Relaxed point defects in Cs2In6Ge3Te14 (P-3m1)

Each is one defect in a periodic cell, named by the atoms that it adds and removes. Nearby atoms may have rearranged, and its site needn't be the most stable one. Unless it was free, the lattice is the bulk crystal's, which may come from another functional.

Te in place of one In atom (Cs6Ge9In17Te43, charge -1), loosely relaxed in r2SCAN+rVV10:
75
Lattice="0 0 14.7554 12.8748 7.4333 0 0 14.8665 0" pbc="T T T"
Ge 8.584 14.989 0.005
Te 2.017 6.151 1.619
Te 12.842 10.042 1.641
Te 6.248 13.588 1.64
Te 4.276 2.487 1.691
Te 10.577 6.134 1.667
Te 6.518 6.155 1.674
Te 8.564 9.94 1.671
Te 4.25 10.067 1.676
Te 2.236 13.581 1.69
Te 10.789 13.601 1.662
Te 12.842 17.356 1.707
Te 8.524 17.464 1.692
In 6.343 8.667 2.844
In 8.508 12.51 2.844
In 2.052 1.224 2.859
In 4.259 5.045 2.853
In 2.185 8.638 2.871
In 10.765 8.64 2.867
In 6.451 16.049 2.934
In 10.625 16.083 2.908
In 12.842 19.92 2.863
Cs 0.062 4.926 5.142
Cs 4.282 12.37 5.29
Cs 8.551 4.944 5.354
Te 2.196 1.299 5.635
Te 4.264 4.889 5.631
Te 2.056 8.682 5.649
Te 6.479 8.709 5.625
Te 10.666 8.71 5.649
Te 0.013 12.329 5.64
Te 8.507 12.314 5.604
Te 6.347 16.131 5.703
Te 10.749 16.166 5.664
Ge -0.001 0.007 6.168
Ge 4.274 7.431 6.164
Ge 8.562 14.844 6.292
Ge 4.274 7.41 8.609
Te 10.868 13.076 8.637
Ge 0.026 14.86 8.613
Ge 8.77 14.694 8.781
Te 6.464 6.082 9.107
Te 2.027 6.216 9.129
Te 4.366 9.97 9.09
Te 2.232 13.566 9.103
Te 6.383 13.585 9.129
Te 8.804 17.358 9.119
Te 10.7 20.982 9.111
Te 0.04 2.525 9.154
Cs 8.54 9.793 9.431
Cs 0.1 9.936 9.418
Cs 4.309 17.351 9.431
Te 10.197 14.069 11.385
In 0.02 2.517 11.949
In 2.095 6.168 11.924
In 6.347 6.283 11.879
In 10.775 6.251 11.888
In 4.261 9.852 11.869
In 2.052 13.685 11.881
In 6.414 13.685 11.892
In 8.6 17.363 11.889
Te 8.638 12.353 12.988
Te 4.282 4.878 13.085
Te 8.545 5.037 13.092
Te 2.021 8.73 13.068
Te 10.638 8.745 13.092
Te 6.534 8.794 13.067
Te 4.234 12.385 13.09
Te 12.808 12.42 13.135
Te 2.248 16.159 13.113
Te 6.33 16.214 13.055
Te 12.847 19.698 13.073
Te 10.767 16.275 13.285
Ge 4.241 7.447 14.726
Ge 12.846 7.463 14.733

Te in place of one In atom (Cs6Ge9In17Te43, charge -3), relaxed in r2SCAN+rVV10:
75
Lattice="0 0 14.7554 12.8748 7.4333 0 0 14.8665 0" pbc="T T T"
Ge 8.62 14.994 0.018
Te 4.231 2.512 1.645
Te 2.081 6.193 1.619
Te 10.656 6.176 1.595
Te 6.308 13.61 1.593
Te 6.577 6.163 1.707
Te 8.574 9.927 1.675
Te 12.853 10.049 1.654
Te 4.282 10.109 1.722
Te 2.277 13.604 1.694
Te 10.842 13.622 1.702
Te 12.87 17.385 1.731
Te 8.554 17.5 1.713
In 8.542 12.514 2.827
In 2.04 1.228 2.902
In 4.307 5.052 2.86
In 10.795 8.647 2.891
In 2.219 8.673 2.892
In 6.352 8.67 2.875
In 0.011 12.534 2.883
In 6.433 16.092 2.855
In 10.647 16.104 2.933
Cs 0.004 4.983 5.327
Cs 8.559 4.956 5.432
Cs 4.296 12.423 5.351
Te 4.251 4.885 5.63
Te 8.484 12.327 5.562
Te 6.279 16.144 5.611
Te 12.856 19.799 5.644
Te 2.162 1.306 5.676
Te 2.043 8.674 5.66
Te 6.43 8.724 5.659
Te 10.668 8.706 5.659
Te 10.704 16.172 5.679
Ge 4.248 7.415 6.27
Ge 8.483 14.864 6.314
Ge 12.865 7.451 6.394
Ge 4.281 7.414 8.736
Te 10.764 12.859 8.756
Ge 8.735 14.699 8.814
Ge 0.078 14.871 8.898
Te 12.552 10.202 9.027
Te 2.401 13.241 8.98
Te 10.58 20.963 9.038
Te 2.09 6.013 9.113
Te 6.537 6.022 9.071
Te 4.033 10.067 9.066
Te 8.644 17.393 9.124
Te 6.35 13.571 9.169
Cs 8.422 9.728 9.312
Cs 12.812 17.391 9.337
Cs 4.384 17.293 9.383
Te 10.305 14.056 11.478
In 2.14 13.616 11.701
In 10.755 6.217 11.783
In 6.425 6.28 11.833
In 4.235 9.903 11.832
In 12.845 10.026 11.783
In 2.079 6.114 11.897
In 6.461 13.637 11.932
In 8.613 17.366 11.895
Te 2.244 16.157 12.809
Te 6.562 8.842 12.917
Te 10.672 8.714 13.031
Te 0.013 12.301 12.989
Te 4.347 4.927 13.078
Te 8.569 5.038 13.128
Te 2.048 8.679 13.066
Te 4.247 12.386 13.149
Te 8.706 12.372 13.072
Te 6.374 16.18 13.094
Te 0.116 4.86 13.331
Te 10.796 16.332 13.304
Ge 12.845 7.473 14.631
Ge 4.232 7.429 14.694

Te in place of one In atom (Cs6Ge9In17Te43, charge -2, atomic moments summing to 0.6 μB), relaxed in r2SCAN+rVV10:
75
Lattice="0 0 14.7554 12.8748 7.4333 0 0 14.8665 0" pbc="T T T"
Ge 8.615 15.013 0.003
Te 2.063 6.166 1.615
Te 10.651 6.168 1.607
Te 12.852 10.06 1.638
Te 6.296 13.586 1.618
Te 4.261 2.486 1.673
Te 6.565 6.151 1.695
Te 8.573 9.939 1.678
Te 4.271 10.086 1.706
Te 2.273 13.594 1.686
Te 10.83 13.617 1.685
Te 12.852 17.371 1.719
Te 8.544 17.479 1.73
In 8.545 12.516 2.849
In 2.038 1.224 2.876
In 4.3 5.036 2.853
In 2.198 8.656 2.879
In 6.356 8.664 2.862
In 10.788 8.656 2.875
In 0.009 12.513 2.872
In 6.443 16.052 2.906
In 10.647 16.091 2.942
Cs 0.004 4.949 5.242
Cs 4.299 12.398 5.303
Cs 8.554 19.781 5.388
Te 2.176 1.288 5.648
Te 4.29 4.872 5.63
Te 6.452 8.717 5.646
Te 10.656 8.697 5.648
Te 8.536 12.305 5.597
Te 12.86 19.771 5.638
Te 2.041 8.649 5.653
Te 6.328 16.109 5.671
Te 10.746 16.139 5.695
Ge 4.264 7.411 6.206
Ge 12.86 7.437 6.281
Ge 8.542 14.831 6.336
Ge 4.262 7.398 8.659
Te 10.841 12.893 8.703
Ge 8.738 14.702 8.841
Ge 0.031 14.876 8.754
Te 2.314 13.47 9.032
Te 2.027 6.135 9.12
Te 6.478 6.056 9.101
Te 4.216 9.987 9.09
Te 12.574 10.099 9.069
Te 6.327 13.577 9.146
Te 8.668 17.422 9.116
Te 10.66 20.907 9.065
Cs 8.443 9.809 9.384
Cs 0.027 9.924 9.39
Cs 4.344 17.286 9.41
Te 10.292 14.048 11.396
In 10.762 6.23 11.818
In 12.842 10.003 11.839
In 2.109 13.68 11.786
In 2.086 6.161 11.906
In 6.394 6.301 11.871
In 4.257 9.88 11.871
In 6.445 13.666 11.901
In 8.595 17.379 11.877
Te 2.243 1.342 12.922
Te 6.558 8.831 13.021
Te 0.007 12.307 13.026
Te 8.696 12.381 13.013
Te 4.307 4.915 13.081
Te 8.561 5.042 13.12
Te 2.039 8.711 13.09
Te 10.656 8.722 13.064
Te 4.245 12.399 13.119
Te 6.363 16.192 13.092
Te 12.86 12.392 13.209
Te 10.779 16.318 13.268
Ge 4.23 7.433 14.72
Ge 12.84 7.465 14.668

Te in place of one In atom (Cs6Ge9In17Te43, charge -4, atomic moments summing to 0.6 μB), loosely relaxed in r2SCAN+rVV10:
75
Lattice="0 0 14.7554 12.8748 7.4333 0 0 14.8665 0" pbc="T T T"
Ge 8.669 15.035 0.043
Ge 4.266 7.418 0.071
Te 4.268 2.5 1.622
Te 8.577 9.917 1.633
Te 12.862 9.99 1.637
Te 0.018 9.926 1.674
Te 2.267 13.6 1.687
Te 10.819 13.609 1.698
Te 8.56 17.446 1.735
Te 10.635 20.995 1.721
Te 6.527 6.159 1.758
Te 4.296 10.015 1.791
Te 6.239 13.569 1.757
Te 2.095 6.173 1.868
In 2.099 1.231 2.91
In 10.765 8.655 2.909
In 0.032 12.462 2.905
In 8.538 12.47 2.853
In 6.414 16.084 2.929
In 10.706 16.101 2.948
In 4.341 4.959 3.04
In 6.424 8.665 3.003
In 2.171 8.712 3.073
Cs 8.629 4.989 5.444
Cs 0.117 5.055 5.398
Cs 4.418 12.359 5.413
Te 8.593 12.247 5.597
Te 2.162 1.402 5.674
Te 4.535 4.528 5.747
Te 6.639 8.728 5.744
Te 10.623 8.744 5.677
Te 0.218 12.29 5.667
Te 10.805 16.103 5.698
Te 6.383 16.347 5.682
Ge 4.221 7.375 5.803
Te 1.882 9.053 5.78
Ge 8.522 14.84 6.147
Ge 12.868 7.442 6.197
Ge 4.248 7.363 8.334
Ge 8.696 14.681 8.627
Te 10.701 12.846 8.745
Ge 0.04 14.884 8.68
Te 2.342 13.5 9.028
Te 10.665 20.905 9.049
Te 2.062 6.114 9.098
Te 6.443 6.068 9.064
Te 4.254 9.906 9.067
Te 12.594 10.104 9.097
Te 6.29 13.638 9.113
Te 8.797 17.353 9.106
Cs 0.085 9.955 9.317
Cs 8.429 9.711 9.372
Cs 4.329 17.319 9.365
Te 10.282 14.059 11.4
In 6.37 6.271 11.83
In 4.251 9.804 11.84
In 2.122 13.62 11.782
In 10.792 21.069 11.806
In 2.12 6.137 11.893
In 12.84 10.008 11.867
In 6.488 13.639 11.877
In 8.627 17.319 11.874
Te 8.735 12.324 12.947
Te 0.017 12.23 12.986
Te 2.214 16.136 12.962
Te 4.326 4.888 13.102
Te 8.561 5.019 13.068
Te 2.036 8.679 13.096
Te 10.657 8.688 13.059
Te 6.523 8.768 13.08
Te 4.283 12.344 13.085
Te 6.364 16.167 13.058
Te 0.095 4.911 13.295
Te 10.773 16.311 13.363
Ge 0.014 0.036 14.704

Te in place of one Ge atom (Cs6Ge8In18Te43, charge +2), relaxed in r2SCAN+rVV10:
75
Lattice="0 0 14.7554 12.8748 7.4333 0 0 14.8665 0" pbc="T T T"
Ge 4.293 7.429 -0.001
Ge 8.582 14.87 -0.001
Te 10.642 6.145 1.639
Te 12.872 9.995 1.646
Te 2.216 13.584 1.647
Te 4.317 2.491 1.661
Te 2.038 6.111 1.657
Te 6.554 6.146 1.67
Te 0.002 9.885 1.662
Te 8.56 9.928 1.663
Te 4.272 10.038 1.664
Te 10.828 13.549 1.663
Te 6.31 13.575 1.656
Te 8.6 17.471 1.666
In 2.161 1.249 2.911
In 4.301 5.04 2.872
In 2.209 8.608 2.87
In 6.352 8.647 2.867
In 10.707 8.674 2.913
In 8.558 12.479 2.869
In 10.663 16.047 2.867
In 6.517 16.072 2.869
In 12.864 19.805 2.914
Cs 8.479 4.897 5.437
Cs 4.375 12.325 5.438
Cs 12.861 12.493 5.439
Te 4.244 4.886 5.641
Te 2.104 8.731 5.641
Te 6.519 8.667 5.635
Te 8.62 12.325 5.639
Te 6.356 16.099 5.64
Te 10.768 16.177 5.634
Te 2.212 1.276 5.66
Te 10.666 8.708 5.664
Te 12.871 19.753 5.665
Ge -0.001 0.003 6.155
Ge 4.291 7.431 6.158
Ge 8.581 14.869 6.158
Ge 0 0.002 8.596
Ge 4.294 7.432 8.598
Ge 8.585 14.869 8.598
Te -0.001 2.55 9.09
Te 2.107 6.12 9.117
Te 6.52 6.2 9.113
Te 10.665 6.158 9.094
Te 4.255 9.976 9.113
Te 2.213 13.604 9.084
Te 6.352 13.638 9.116
Te 10.771 13.567 9.111
Te 8.635 17.414 9.111
Cs 0.014 9.804 9.315
Cs 8.499 9.972 9.313
Cs 4.396 17.402 9.318
In 0.011 2.495 11.839
In 2.168 13.626 11.836
In 10.714 21.049 11.842
In 6.359 6.228 11.883
In 2.214 6.253 11.884
In 4.319 9.82 11.883
In 6.524 13.652 11.884
In 10.666 13.692 11.882
In 8.575 17.257 11.881
Te 2.233 1.288 13.112
Te 4.276 4.828 13.087
Te -0.001 4.983 13.088
Te 6.567 8.724 13.097
Te 10.659 8.714 13.106
Te 2.048 8.75 13.088
Te 0.005 12.303 13.105
Te 8.604 12.261 13.088
Te 4.315 12.373 13.088
Te 6.321 16.153 13.082
Te 10.839 16.188 13.095
Te 8.559 19.805 13.092
Te 0.001 0 14.753

Te in place of one Ge atom (Cs6Ge8In18Te43, charge -2), relaxed in r2SCAN+rVV10:
75
Lattice="0 0 14.7554 12.8748 7.4333 0 0 14.8665 0" pbc="T T T"
Ge 0.011 14.868 0.014
Te 4.303 2.486 1.606
Te 6.56 6.136 1.649
Te 2.057 6.154 1.625
Te 0.008 9.912 1.617
Te 8.604 9.911 1.604
Te 4.325 10.035 1.632
Te 6.359 13.567 1.616
Te 10.854 13.593 1.637
Te 2.262 13.594 1.725
Te 8.599 17.481 1.651
Te 0.047 2.599 1.823
Te 10.679 21.024 1.929
In 4.302 5.024 2.836
In 6.408 8.643 2.845
In 2.218 8.66 2.835
In 8.609 12.45 2.827
In 6.501 16.081 2.821
In 10.682 16.088 2.861
In 10.75 8.733 3.026
In 0.086 12.376 3.002
In 2.183 16.091 2.975
Cs 8.406 4.861 5.346
Cs 0.033 5.124 5.427
Cs 4.501 12.311 5.402
Te 4.226 4.857 5.612
Te 6.578 8.6 5.624
Te 2.177 8.826 5.607
Te 8.725 12.335 5.602
Te 6.294 16.093 5.595
Te 10.724 16.251 5.637
Te 0.38 11.935 5.733
Te 10.432 9.157 5.753
Te 2.547 16.145 5.751
Te 12.848 7.418 5.931
Ge 4.317 7.413 6.186
Ge 8.557 14.887 6.184
Ge 0.094 0.057 8.74
Ge 4.318 7.452 8.659
Ge 8.588 14.872 8.659
Te 2.129 6.025 9.046
Te 10.603 6.155 9.004
Te 3.964 10.087 9.05
Te 12.547 10.301 9.016
Te 2.358 13.194 9.02
Te 10.702 13.255 9.05
Te 6.582 6.097 9.058
Te 6.253 13.698 9.05
Te 8.524 17.508 9.052
Cs 4.381 2.539 9.422
Cs 8.469 9.8 9.41
Cs 12.707 17.363 9.382
In 12.803 9.901 11.734
In 2.106 13.586 11.74
In 2.17 6.19 11.808
In 6.407 6.205 11.828
In 10.767 6.23 11.764
In 4.237 9.895 11.806
In 10.688 13.593 11.805
In 6.439 13.652 11.813
In 8.571 17.311 11.82
Te 2.177 1.268 12.906
Te 10.839 16.138 12.942
Te 4.29 4.847 13.038
Te 6.512 8.755 12.956
Te 6.343 16.158 13.047
Te 8.605 4.967 13.085
Te 2.037 8.69 13.05
Te 10.637 8.707 13.054
Te 8.542 12.292 13.052
Te 4.27 12.393 13.11
Te 12.87 12.372 13.106
Te 12.853 19.75 13.062
Ge 4.266 7.445 14.69
Ge 8.577 14.841 14.692

Te in place of one Ge atom (Cs6Ge8In18Te43, charge -4), relaxed in r2SCAN+rVV10:
75
Lattice="0 0 14.7554 12.8748 7.4333 0 0 14.8665 0" pbc="T T T"
Ge -0.001 14.8 0.019
Ge 4.285 7.469 0.059
Te 4.265 2.467 1.642
Te 6.435 13.586 1.604
Te 10.839 13.639 1.632
Te 2.201 13.702 1.603
Te 12.863 17.381 1.572
Te 6.517 6.177 1.723
Te 8.616 9.898 1.677
Te 4.328 10.102 1.732
Te 8.584 17.549 1.749
Te 10.791 21.071 1.668
Te 2.078 6.233 1.855
Te -0.001 2.746 2.463
In 8.658 12.445 2.901
In 6.492 16.089 2.868
In 10.692 16.131 2.89
In 4.316 4.963 2.978
In 6.4 8.684 2.966
In 2.178 8.803 2.967
In 0.104 12.411 2.966
In 10.675 8.611 3.161
In 2.217 16.062 3.182
Cs 8.308 19.479 5.436
Cs 4.624 12.214 5.488
Cs 0.172 5.161 5.596
Te 6.426 15.849 5.64
Te 4.313 4.687 5.721
Te 6.429 8.582 5.723
Te 1.88 9.387 5.655
Te 0.494 12.07 5.664
Te 8.874 12.24 5.659
Te 10.871 16.181 5.672
Te 9.884 8.098 5.758
Te 2.97 15.684 5.787
Ge 4.033 7.39 5.904
Te 12.81 7.97 5.993
Ge 8.732 14.805 6.292
Ge 4.237 7.398 8.41
Ge 0.076 0.133 8.674
Ge 8.684 14.845 8.8
Te 4.123 9.954 9.049
Te 12.464 10.336 9.029
Te 2.258 13.281 8.958
Te 6.27 13.653 9.022
Te 8.453 17.566 9.003
Te 10.701 20.932 9.005
Te 2.085 6.082 9.128
Te 6.457 6.11 9.07
Te 10.828 13.067 9.096
Cs 8.464 9.759 9.234
Cs 4.307 17.321 9.215
Cs 12.726 17.366 9.206
In 10.74 6.286 11.746
In 12.791 9.927 11.747
In 2.127 13.689 11.673
In 6.374 6.237 11.838
In 4.249 9.855 11.817
In 10.739 13.599 11.811
In 6.438 13.668 11.771
In 8.559 17.33 11.752
In 2.169 6.225 11.895
Te 2.312 1.411 12.665
Te 10.877 16.197 12.82
Te 10.53 8.79 12.93
Te 6.506 8.759 13.042
Te 4.253 12.404 13.05
Te 6.345 16.174 13.017
Te 8.591 4.978 13.063
Te 2.028 8.741 13.092
Te 8.556 12.367 13.086
Te 0.008 12.488 13.138
Te 0.008 4.939 13.192
Te 4.292 4.914 13.155
Ge 8.562 14.833 14.7

Te in place of one Ge atom (Cs6Ge8In18Te43, charge -1, atomic moments summing to 0.6 μB), relaxed in r2SCAN+rVV10:
75
Lattice="0 0 14.7554 12.8748 7.4333 0 0 14.8665 0" pbc="T T T"
Ge 0.017 14.869 0.058
Te 4.295 2.479 1.61
Te 2.042 6.146 1.628
Te 6.542 6.132 1.634
Te 0.004 9.918 1.609
Te 8.609 9.904 1.603
Te 4.322 10.033 1.626
Te 6.346 13.555 1.626
Te 10.845 13.59 1.63
Te 8.588 17.467 1.64
Te 2.24 13.588 1.714
Te 0.042 2.592 1.831
Te 10.653 6.15 1.955
In 4.288 5.018 2.829
In 6.407 8.639 2.833
In 2.211 8.658 2.82
In 8.604 12.443 2.821
In 6.492 16.07 2.818
In 10.681 16.088 2.85
In 10.742 8.729 3.033
In 0.068 12.372 2.999
In 2.179 16.082 2.976
Cs 8.374 4.845 5.286
Cs 4.499 12.285 5.342
Cs 0.014 5.151 5.359
Te 4.195 4.851 5.607
Te 6.58 8.587 5.614
Te 2.174 8.847 5.594
Te 8.754 12.32 5.599
Te 6.269 16.075 5.592
Te 10.719 16.263 5.627
Te 0.367 11.941 5.737
Te 2.572 16.076 5.743
Te 10.426 9.167 5.765
Te 12.833 7.413 5.852
Ge 4.305 7.411 6.111
Ge 8.554 14.879 6.104
Ge 0.004 0.014 8.623
Ge 4.288 7.43 8.569
Ge 8.554 14.861 8.563
Te 10.576 6.122 9.031
Te 12.752 10.123 9.04
Te 2.115 6.055 9.059
Te 6.545 6.196 9.078
Te 4.122 10.005 9.054
Te 10.712 13.45 9.058
Te 2.276 13.457 9.056
Te 6.273 13.675 9.058
Te 8.607 17.432 9.071
Cs 4.367 2.532 9.448
Cs 8.521 9.883 9.443
Cs 12.802 17.337 9.418
In 2.189 6.204 11.832
In 10.773 6.238 11.801
In 12.84 9.84 11.797
In 4.262 9.855 11.825
In 2.066 13.642 11.812
In 10.663 13.638 11.828
In 6.457 13.667 11.83
In 8.585 17.285 11.847
In 6.387 6.23 11.856
Te 4.29 4.837 13.049
Te 2.03 8.707 13.048
Te 6.525 8.757 13.022
Te 8.547 12.279 13.045
Te 10.843 16.15 13.02
Te 2.194 1.278 13.05
Te 8.592 4.962 13.063
Te 10.615 8.722 13.051
Te 4.264 12.389 13.057
Te 12.861 12.368 13.052
Te 6.331 16.169 13.05
Te 12.843 19.734 13.079
Ge 4.272 7.446 14.708
Ge 8.581 14.845 14.707

Te in place of one Ge atom (Cs6Ge8In18Te43, charge -3, atomic moments summing to 0.6 μB), relaxed in r2SCAN+rVV10:
75
Lattice="0 0 14.7554 12.8748 7.4333 0 0 14.8665 0" pbc="T T T"
Ge 4.286 7.457 0.013
Ge 12.868 22.226 0.04
Te 4.263 2.463 1.649
Te 6.423 13.603 1.599
Te 10.839 13.634 1.631
Te 2.204 13.695 1.648
Te 12.86 17.358 1.568
Te 2.083 6.218 1.734
Te 6.525 6.163 1.684
Te 8.628 9.911 1.664
Te 4.336 10.116 1.697
Te 8.6 17.552 1.711
Te 10.786 21.083 1.757
Te 0.022 2.796 2.428
In 6.513 16.11 2.85
In 4.303 4.985 2.915
In 6.401 8.676 2.896
In 2.198 8.766 2.881
In 8.641 12.461 2.883
In 10.678 16.122 2.887
In 0.111 12.371 2.985
In 10.707 8.677 3.155
In 2.193 16.086 3.164
Cs 4.589 12.216 5.424
Cs 8.393 19.635 5.396
Cs 0.085 5.273 5.526
Te 2.053 9.14 5.629
Te 8.796 12.281 5.649
Te 6.401 15.983 5.622
Te 4.214 4.74 5.672
Te 6.521 8.55 5.667
Te 0.462 11.873 5.67
Te 10.807 16.216 5.667
Te 9.973 8.385 5.819
Te 2.865 15.718 5.819
Ge 4.162 7.385 6.026
Te 12.82 7.607 5.983
Ge 8.668 14.833 6.28
Ge 4.274 7.396 8.514
Ge 0.059 0.081 8.715
Ge 8.653 14.856 8.782
Te 12.448 10.335 8.986
Te 2.244 13.246 8.991
Te 6.264 13.651 9.031
Te 8.431 17.558 9.013
Te 10.678 20.893 9.024
Te 2.084 6.091 9.118
Te 6.485 6.072 9.09
Te 4.13 9.973 9.054
Te 10.796 13.097 9.077
Cs 4.291 17.334 9.321
Cs 12.748 17.274 9.279
Cs 8.436 9.829 9.398
In 12.8 9.917 11.705
In 2.127 13.677 11.706
In 10.741 6.271 11.764
In 4.264 9.872 11.826
In 10.731 13.607 11.802
In 6.435 13.678 11.78
In 8.564 17.332 11.763
In 2.158 6.23 11.887
In 6.398 6.237 11.86
Te 2.29 1.396 12.707
Te 10.877 16.194 12.837
Te 10.556 8.783 12.929
Te 6.531 8.771 13.026
Te 6.346 16.181 13.027
Te 4.287 4.918 13.138
Te 8.601 4.97 13.088
Te 2.034 8.749 13.077
Te 4.262 12.411 13.071
Te 8.554 12.367 13.076
Te -0.001 4.925 13.156
Te 0.002 12.477 13.171
Ge 8.559 14.846 14.691
